Relaxed structures from a DFT study of HBr adsorbed on fluorinated anatase TiO2(101), with 5.2 terminal F and 5.2 bridging F per nm²

They can include metastable forms and reference structures, such as a clean host or a free molecule. Learned potentials proposed many of the starting structures, and made any amorphous part.

A slab (BrF24HO84Ti48), relaxed in r2SCAN+rVV10 with the first 42 atoms held:
158
Lattice="11.3252 0 0 0 10.2475 0 0 0 32" pbc="T T F"
F 3.767 3.546 5.002
F 7.538 3.544 5.002
F 11.314 3.545 5
F 1.879 8.669 5.002
F 5.65 8.667 5.001
F 9.429 8.669 5.001
F 3.764 1.224 6.089
F 7.542 1.224 6.09
F 11.317 1.224 6.089
F 1.877 6.347 6.089
F 5.652 6.347 6.089
F 9.429 6.348 6.089
Ti 3.766 3.128 6.697
Ti 7.542 3.128 6.697
Ti 11.317 3.127 6.695
Ti 1.878 8.25 6.697
Ti 5.652 8.25 6.696
Ti 9.428 8.251 6.696
O 1.878 3.411 6.979
O 5.653 3.412 6.982
O 9.428 3.411 6.98
O 3.765 8.535 6.982
O 7.541 8.535 6.98
O 11.316 8.536 6.98
O 3.765 4.921 7.495
O 7.541 4.921 7.494
O 11.316 4.92 7.494
O 1.878 10.044 7.495
O 5.653 10.044 7.493
O 9.428 10.045 7.494
Ti 3.766 0.142 7.724
Ti 7.541 0.141 7.724
Ti 11.317 0.142 7.724
Ti 1.879 5.265 7.725
Ti 5.654 5.265 7.725
Ti 9.43 5.266 7.725
O 3.767 1.957 8.402
O 7.542 1.957 8.403
O 11.316 1.958 8.403
O 1.879 7.081 8.402
O 5.655 7.081 8.403
O 9.43 7.081 8.403
O 1.878 4.925 9.568
O 5.653 4.925 9.568
O 9.429 4.925 9.568
O 3.766 10.049 9.567
O 7.541 10.048 9.567
O 11.316 10.049 9.567
Ti 3.766 1.677 10.265
Ti 7.541 1.676 10.264
Ti 11.316 1.677 10.265
Ti 1.879 6.8 10.265
Ti 5.654 6.8 10.265
Ti 9.429 6.799 10.265
O 1.879 2.02 10.468
O 5.654 2.02 10.468
O 9.429 2.02 10.469
O 3.766 7.143 10.468
O 7.541 7.143 10.469
O 11.316 7.143 10.468
O 3.766 3.509 11.025
O 7.541 3.509 11.025
O 11.316 3.509 11.027
O 1.879 8.633 11.024
O 5.654 8.632 11.025
O 9.429 8.633 11.024
Ti 1.879 3.855 11.223
Ti 5.654 3.855 11.222
Ti 9.429 3.855 11.223
Ti 3.766 8.979 11.221
Ti 7.542 8.979 11.221
Ti 11.316 8.979 11.22
O 3.766 0.589 11.906
O 7.541 0.589 11.906
O 11.317 0.588 11.906
O 1.878 5.713 11.908
O 5.654 5.713 11.907
O 9.429 5.713 11.908
O 1.88 3.556 13.096
O 5.654 3.555 13.095
O 9.428 3.556 13.096
O 3.765 8.679 13.094
O 7.542 8.679 13.094
O 11.316 8.678 13.095
Ti 3.766 0.287 13.774
Ti 7.541 0.287 13.774
Ti 11.316 0.287 13.774
Ti 1.879 5.41 13.776
Ti 5.654 5.41 13.775
Ti 9.429 5.409 13.776
O 1.879 0.634 13.977
O 5.654 0.637 13.975
O 9.429 0.634 13.977
O 3.766 5.758 13.978
O 7.542 5.758 13.978
O 11.316 5.759 13.978
O 3.766 2.122 14.541
O 7.542 2.122 14.541
O 11.316 2.122 14.533
O 1.878 7.246 14.539
O 5.654 7.246 14.536
O 9.429 7.246 14.539
Ti 5.654 2.46 14.749
Ti 3.766 7.584 14.748
Ti 7.541 7.584 14.748
Ti 11.316 7.585 14.745
Ti 1.878 2.458 14.752
Ti 9.43 2.458 14.752
O 1.875 4.346 15.433
O 5.654 4.348 15.43
O 9.433 4.346 15.433
O 3.77 9.471 15.429
O 7.538 9.471 15.429
O 11.316 9.471 15.43
O 1.869 2.188 16.61
O 5.654 2.192 16.61
O 9.438 2.188 16.61
O 3.767 7.316 16.609
O 7.541 7.316 16.609
O 11.316 7.315 16.612
Ti 1.879 4.026 17.262
Ti 5.653 4.034 17.262
Ti 9.426 4.026 17.263
Ti 3.766 9.161 17.261
Ti 7.542 9.161 17.26
Ti 11.316 9.166 17.263
O 3.766 4.368 17.509
O 7.541 4.368 17.509
O 11.316 4.356 17.531
O 1.879 9.496 17.505
O 5.654 9.49 17.514
O 9.429 9.495 17.505
O 3.767 0.758 18.029
O 7.541 0.757 18.029
O 1.876 5.878 18.026
O 5.654 5.879 18.035
O 9.431 5.878 18.026
O 11.316 0.754 18.056
Ti 1.881 1.031 18.347
Ti 5.654 1.036 18.329
Ti 9.427 1.031 18.347
Ti 3.764 6.16 18.323
Ti 7.542 6.16 18.324
Ti 11.316 6.165 18.306
F 1.912 2.929 18.911
F 5.654 2.94 18.909
F 9.395 2.929 18.911
F 3.761 8.064 18.906
F 7.547 8.064 18.906
F 11.317 8.07 18.904
F 1.909 0.56 20.024
F 5.654 0.611 20.022
F 9.398 0.559 20.024
F 3.755 5.737 20.017
F 7.553 5.737 20.017
F 11.317 5.772 20.023
H 11.317 4.181 21.471
Br 11.308 2.793 21.78

A slab (BrF24HO84Ti48), relaxed in r2SCAN+rVV10 with the first 42 atoms held:
158
Lattice="11.3252 0 0 0 10.2475 0 0 0 32" pbc="T T F"
F 3.767 3.546 5.002
F 7.538 3.544 5.002
F 11.314 3.545 5
F 1.879 8.669 5.002
F 5.65 8.667 5.001
F 9.429 8.669 5.001
F 3.764 1.224 6.089
F 7.542 1.224 6.09
F 11.317 1.224 6.089
F 1.877 6.347 6.089
F 5.652 6.347 6.089
F 9.429 6.348 6.089
Ti 3.766 3.128 6.697
Ti 7.542 3.128 6.697
Ti 11.317 3.127 6.695
Ti 1.878 8.25 6.697
Ti 5.652 8.25 6.696
Ti 9.428 8.251 6.696
O 1.878 3.411 6.979
O 5.653 3.412 6.982
O 9.428 3.411 6.98
O 3.765 8.535 6.982
O 7.541 8.535 6.98
O 11.316 8.536 6.98
O 3.765 4.921 7.495
O 7.541 4.921 7.494
O 11.316 4.92 7.494
O 1.878 10.044 7.495
O 5.653 10.044 7.493
O 9.428 10.045 7.494
Ti 3.766 0.142 7.724
Ti 7.541 0.141 7.724
Ti 11.317 0.142 7.724
Ti 1.879 5.265 7.725
Ti 5.654 5.265 7.725
Ti 9.43 5.266 7.725
O 3.767 1.957 8.402
O 7.542 1.957 8.403
O 11.316 1.958 8.403
O 1.879 7.081 8.402
O 5.655 7.081 8.403
O 9.43 7.081 8.403
O 1.878 4.925 9.568
O 5.653 4.925 9.568
O 9.429 4.925 9.567
O 3.766 10.049 9.567
O 7.54 10.048 9.567
O 11.316 10.049 9.567
Ti 3.766 1.676 10.264
Ti 7.541 1.676 10.264
Ti 11.316 1.677 10.264
Ti 1.879 6.8 10.265
Ti 5.654 6.8 10.265
Ti 9.429 6.8 10.265
O 1.879 2.019 10.468
O 5.654 2.019 10.469
O 9.429 2.019 10.469
O 3.766 7.143 10.467
O 7.542 7.143 10.468
O 11.316 7.143 10.468
O 3.766 3.509 11.025
O 7.541 3.509 11.024
O 11.316 3.509 11.025
O 1.879 8.633 11.024
O 5.654 8.632 11.025
O 9.429 8.633 11.025
Ti 1.879 3.855 11.223
Ti 5.654 3.855 11.222
Ti 9.429 3.854 11.222
Ti 3.766 8.978 11.221
Ti 7.541 8.979 11.221
Ti 11.317 8.979 11.221
O 3.766 0.588 11.906
O 7.541 0.589 11.906
O 11.317 0.589 11.906
O 1.879 5.713 11.907
O 5.654 5.713 11.908
O 9.429 5.712 11.907
O 1.878 3.556 13.095
O 5.655 3.556 13.095
O 9.429 3.555 13.094
O 3.766 8.678 13.094
O 7.541 8.679 13.095
O 11.317 8.679 13.094
Ti 3.766 0.286 13.774
Ti 7.541 0.287 13.774
Ti 11.317 0.287 13.774
Ti 1.879 5.41 13.775
Ti 5.654 5.409 13.775
Ti 9.429 5.41 13.775
O 1.879 0.633 13.977
O 5.654 0.633 13.976
O 9.429 0.635 13.975
O 3.766 5.759 13.977
O 7.541 5.758 13.978
O 11.317 5.758 13.977
O 3.766 2.122 14.531
O 7.541 2.121 14.54
O 11.317 2.121 14.54
O 1.879 7.245 14.539
O 5.654 7.245 14.539
O 9.429 7.245 14.537
Ti 1.88 2.458 14.75
Ti 5.653 2.458 14.75
Ti 9.429 2.459 14.748
Ti 3.766 7.584 14.748
Ti 7.541 7.583 14.748
Ti 11.317 7.583 14.748
O 1.883 4.346 15.432
O 5.65 4.346 15.432
O 9.429 4.346 15.428
O 3.767 9.47 15.429
O 7.543 9.471 15.429
O 11.314 9.471 15.429
O 1.888 2.187 16.607
O 5.644 2.187 16.607
O 9.429 2.191 16.61
O 3.766 7.315 16.612
O 7.542 7.316 16.609
O 11.316 7.316 16.609
Ti 1.878 4.03 17.263
Ti 5.655 4.03 17.263
Ti 9.429 4.035 17.26
Ti 3.766 9.16 17.261
Ti 7.541 9.159 17.261
Ti 11.317 9.159 17.26
O 3.766 4.354 17.534
O 7.543 4.371 17.504
O 11.316 4.37 17.505
O 1.879 9.493 17.507
O 5.654 9.494 17.507
O 9.429 9.491 17.514
O 3.766 0.757 18.042
O 7.542 0.755 18.033
O 11.317 0.755 18.033
O 1.881 5.877 18.028
O 5.652 5.877 18.029
O 9.429 5.88 18.034
Ti 1.878 1.034 18.334
Ti 5.655 1.034 18.333
Ti 9.429 1.036 18.328
Ti 3.766 6.159 18.324
Ti 7.541 6.159 18.325
Ti 11.317 6.159 18.324
F 1.832 2.931 18.904
F 5.702 2.931 18.903
F 9.429 2.941 18.907
F 3.767 8.069 18.906
F 7.537 8.063 18.907
F 11.321 8.063 18.907
F 1.879 0.583 20.023
F 5.653 0.586 20.023
F 9.429 0.614 20.022
F 7.536 5.736 20.018
F 11.323 5.736 20.018
F 3.764 5.765 20.028
Br 3.777 3.046 21.693
H 3.821 1.659 21.992

A slab (BrF24HO84Ti48), relaxed in r2SCAN+rVV10 with the first 42 atoms held:
158
Lattice="11.3252 0 0 0 10.2475 0 0 0 32" pbc="T T F"
F 3.767 3.546 5.002
F 7.538 3.544 5.002
F 11.314 3.545 5
F 1.879 8.669 5.002
F 5.65 8.667 5.001
F 9.429 8.669 5.001
F 3.764 1.224 6.089
F 7.542 1.224 6.09
F 11.317 1.224 6.089
F 1.877 6.347 6.089
F 5.652 6.347 6.089
F 9.429 6.348 6.089
Ti 3.766 3.128 6.697
Ti 7.542 3.128 6.697
Ti 11.317 3.127 6.695
Ti 1.878 8.25 6.697
Ti 5.652 8.25 6.696
Ti 9.428 8.251 6.696
O 1.878 3.411 6.979
O 5.653 3.412 6.982
O 9.428 3.411 6.98
O 3.765 8.535 6.982
O 7.541 8.535 6.98
O 11.316 8.536 6.98
O 3.765 4.921 7.495
O 7.541 4.921 7.494
O 11.316 4.92 7.494
O 1.878 10.044 7.495
O 5.653 10.044 7.493
O 9.428 10.045 7.494
Ti 3.766 0.142 7.724
Ti 7.541 0.141 7.724
Ti 11.317 0.142 7.724
Ti 1.879 5.265 7.725
Ti 5.654 5.265 7.725
Ti 9.43 5.266 7.725
O 3.767 1.957 8.402
O 7.542 1.957 8.403
O 11.316 1.958 8.403
O 1.879 7.081 8.402
O 5.655 7.081 8.403
O 9.43 7.081 8.403
O 1.878 4.925 9.567
O 5.653 4.925 9.568
O 9.429 4.925 9.568
O 3.767 10.049 9.567
O 7.54 10.048 9.567
O 11.316 10.049 9.567
Ti 3.766 1.676 10.264
Ti 7.541 1.677 10.264
Ti 11.316 1.677 10.264
Ti 1.879 6.8 10.265
Ti 5.654 6.799 10.265
Ti 9.429 6.799 10.265
O 1.879 2.019 10.468
O 5.654 2.019 10.469
O 9.429 2.019 10.469
O 3.766 7.143 10.468
O 7.542 7.143 10.468
O 11.316 7.143 10.468
O 3.766 3.509 11.025
O 7.541 3.509 11.026
O 11.316 3.509 11.025
O 1.879 8.633 11.024
O 5.654 8.632 11.024
O 9.429 8.633 11.024
Ti 1.879 3.855 11.222
Ti 5.654 3.855 11.223
Ti 9.429 3.855 11.223
Ti 3.766 8.979 11.221
Ti 7.541 8.979 11.219
Ti 11.316 8.979 11.221
O 3.766 0.589 11.906
O 7.541 0.587 11.906
O 11.317 0.589 11.906
O 1.879 5.712 11.907
O 5.654 5.713 11.908
O 9.428 5.713 11.908
O 1.879 3.555 13.095
O 5.653 3.556 13.096
O 9.43 3.556 13.096
O 3.767 8.679 13.094
O 7.542 8.677 13.094
O 11.316 8.679 13.094
Ti 3.766 0.287 13.774
Ti 7.541 0.287 13.774
Ti 11.316 0.287 13.774
Ti 1.879 5.41 13.775
Ti 5.654 5.409 13.775
Ti 9.429 5.409 13.775
O 1.879 0.636 13.975
O 5.654 0.633 13.976
O 9.429 0.633 13.977
O 3.767 5.757 13.977
O 7.541 5.759 13.977
O 11.316 5.757 13.977
O 3.767 2.121 14.54
O 7.541 2.121 14.532
O 11.316 2.122 14.54
O 1.879 7.245 14.536
O 5.654 7.246 14.539
O 9.429 7.245 14.539
Ti 1.879 2.459 14.748
Ti 3.766 7.583 14.748
Ti 7.542 7.585 14.744
Ti 11.316 7.583 14.748
Ti 5.654 2.457 14.751
Ti 9.428 2.457 14.752
O 1.879 4.347 15.429
O 5.657 4.346 15.432
O 9.426 4.346 15.433
O 3.763 9.47 15.428
O 7.541 9.47 15.429
O 11.319 9.47 15.428
O 1.878 2.192 16.609
O 5.662 2.187 16.609
O 9.42 2.187 16.609
O 3.766 7.315 16.608
O 7.542 7.315 16.611
O 11.317 7.315 16.608
Ti 1.879 4.033 17.261
Ti 5.652 4.026 17.262
Ti 9.431 4.026 17.262
Ti 3.766 9.161 17.26
Ti 7.541 9.165 17.262
Ti 11.316 9.161 17.26
O 3.766 4.367 17.508
O 7.541 4.356 17.529
O 11.316 4.367 17.508
O 1.878 9.49 17.513
O 5.654 9.495 17.505
O 9.428 9.495 17.505
O 3.765 0.757 18.028
O 11.317 0.757 18.028
O 1.879 5.879 18.034
O 5.656 5.877 18.025
O 9.426 5.877 18.026
O 7.541 0.754 18.055
Ti 1.878 1.035 18.328
Ti 5.652 1.031 18.345
Ti 9.431 1.031 18.346
Ti 3.767 6.16 18.322
Ti 7.541 6.165 18.304
Ti 11.315 6.159 18.323
F 1.878 2.939 18.907
F 5.621 2.929 18.91
F 9.461 2.928 18.91
F 3.771 8.064 18.905
F 7.54 8.07 18.902
F 11.311 8.064 18.905
F 1.879 0.611 20.021
F 5.622 0.56 20.023
F 9.459 0.56 20.024
F 3.778 5.737 20.016
F 11.307 5.737 20.017
F 7.54 5.772 20.021
H 7.53 4.184 21.454
Br 7.542 2.801 21.784

A slab (BrF24HO84Ti48), relaxed in r2SCAN+rVV10 with the first 42 atoms held:
158
Lattice="11.3252 0 0 0 10.2475 0 0 0 32" pbc="T T F"
F 3.767 3.546 5.002
F 7.538 3.544 5.002
F 11.314 3.545 5
F 1.879 8.669 5.002
F 5.65 8.667 5.001
F 9.429 8.669 5.001
F 3.764 1.224 6.089
F 7.542 1.224 6.09
F 11.317 1.224 6.089
F 1.877 6.347 6.089
F 5.652 6.347 6.089
F 9.429 6.348 6.089
Ti 3.766 3.128 6.697
Ti 7.542 3.128 6.697
Ti 11.317 3.127 6.695
Ti 1.878 8.25 6.697
Ti 5.652 8.25 6.696
Ti 9.428 8.251 6.696
O 1.878 3.411 6.979
O 5.653 3.412 6.982
O 9.428 3.411 6.98
O 3.765 8.535 6.982
O 7.541 8.535 6.98
O 11.316 8.536 6.98
O 3.765 4.921 7.495
O 7.541 4.921 7.494
O 11.316 4.92 7.494
O 1.878 10.044 7.495
O 5.653 10.044 7.493
O 9.428 10.045 7.494
Ti 3.766 0.142 7.724
Ti 7.541 0.141 7.724
Ti 11.317 0.142 7.724
Ti 1.879 5.265 7.725
Ti 5.654 5.265 7.725
Ti 9.43 5.266 7.725
O 3.767 1.957 8.402
O 7.542 1.957 8.403
O 11.316 1.958 8.403
O 1.879 7.081 8.402
O 5.655 7.081 8.403
O 9.43 7.081 8.403
O 1.878 4.925 9.568
O 5.653 4.925 9.567
O 9.429 4.925 9.568
O 3.766 10.049 9.567
O 7.541 10.048 9.567
O 11.316 10.049 9.567
Ti 3.766 1.677 10.265
Ti 7.542 1.676 10.264
Ti 11.316 1.676 10.264
Ti 1.879 6.8 10.265
Ti 5.654 6.8 10.265
Ti 9.429 6.8 10.265
O 1.879 2.019 10.468
O 5.654 2.019 10.469
O 9.429 2.019 10.469
O 3.766 7.143 10.467
O 7.542 7.143 10.468
O 11.317 7.143 10.468
O 3.766 3.509 11.024
O 7.542 3.509 11.024
O 11.316 3.509 11.025
O 1.879 8.633 11.024
O 5.654 8.633 11.025
O 9.429 8.633 11.025
Ti 1.879 3.855 11.222
Ti 5.654 3.854 11.222
Ti 9.429 3.855 11.222
Ti 3.767 8.979 11.22
Ti 7.542 8.979 11.222
Ti 11.317 8.979 11.222
O 3.766 0.588 11.906
O 7.542 0.588 11.906
O 11.317 0.589 11.907
O 1.879 5.713 11.907
O 5.654 5.713 11.906
O 9.429 5.712 11.907
O 1.878 3.555 13.095
O 5.654 3.556 13.093
O 9.43 3.555 13.095
O 3.766 8.678 13.094
O 7.542 8.678 13.094
O 11.317 8.679 13.095
Ti 3.766 0.287 13.774
Ti 7.542 0.286 13.774
Ti 11.317 0.286 13.775
Ti 1.879 5.41 13.775
Ti 5.655 5.41 13.773
Ti 9.43 5.41 13.775
O 1.879 0.634 13.977
O 5.654 0.633 13.976
O 9.43 0.634 13.977
O 3.767 5.759 13.976
O 7.542 5.758 13.977
O 11.317 5.758 13.978
O 3.766 2.122 14.535
O 7.542 2.122 14.536
O 11.317 2.122 14.539
O 1.879 7.245 14.538
O 5.654 7.246 14.538
O 9.43 7.246 14.538
Ti 1.879 2.459 14.749
Ti 5.654 2.457 14.748
Ti 9.429 2.459 14.749
Ti 3.767 7.584 14.744
Ti 7.542 7.583 14.749
Ti 11.316 7.583 14.75
O 1.88 4.347 15.431
O 5.653 4.346 15.428
O 9.43 4.347 15.431
O 3.766 9.47 15.429
O 7.544 9.47 15.429
O 11.316 9.47 15.43
O 1.882 2.19 16.61
O 5.651 2.188 16.604
O 9.429 2.191 16.61
O 3.765 7.314 16.61
O 7.543 7.314 16.609
O 11.317 7.314 16.61
Ti 1.877 4.03 17.262
Ti 5.655 4.028 17.258
Ti 9.428 4.032 17.262
Ti 3.768 9.164 17.262
Ti 7.541 9.158 17.261
Ti 11.317 9.159 17.262
O 3.767 4.364 17.516
O 7.542 4.365 17.509
O 11.317 4.366 17.512
O 1.88 9.492 17.512
O 5.655 9.492 17.507
O 9.43 9.49 17.514
O 3.768 0.755 18.036
O 7.542 0.755 18.032
O 11.317 0.756 18.033
O 1.881 5.878 18.031
O 5.653 5.878 18.024
O 9.428 5.877 18.037
Ti 1.879 1.034 18.335
Ti 5.656 1.033 18.34
Ti 9.429 1.034 18.331
Ti 3.767 6.164 18.306
Ti 7.541 6.157 18.327
Ti 11.316 6.159 18.328
F 1.877 2.937 18.911
F 5.668 2.931 18.902
F 9.43 2.937 18.909
F 3.77 8.067 18.903
F 7.54 8.061 18.907
F 11.316 8.062 18.908
F 1.875 0.601 20.023
F 5.662 0.574 20.021
F 9.431 0.606 20.023
F 7.521 5.731 20.02
F 11.321 5.736 20.021
F 3.772 5.761 20.019
H 4.424 4.462 21.614
Br 4.873 3.233 22.168
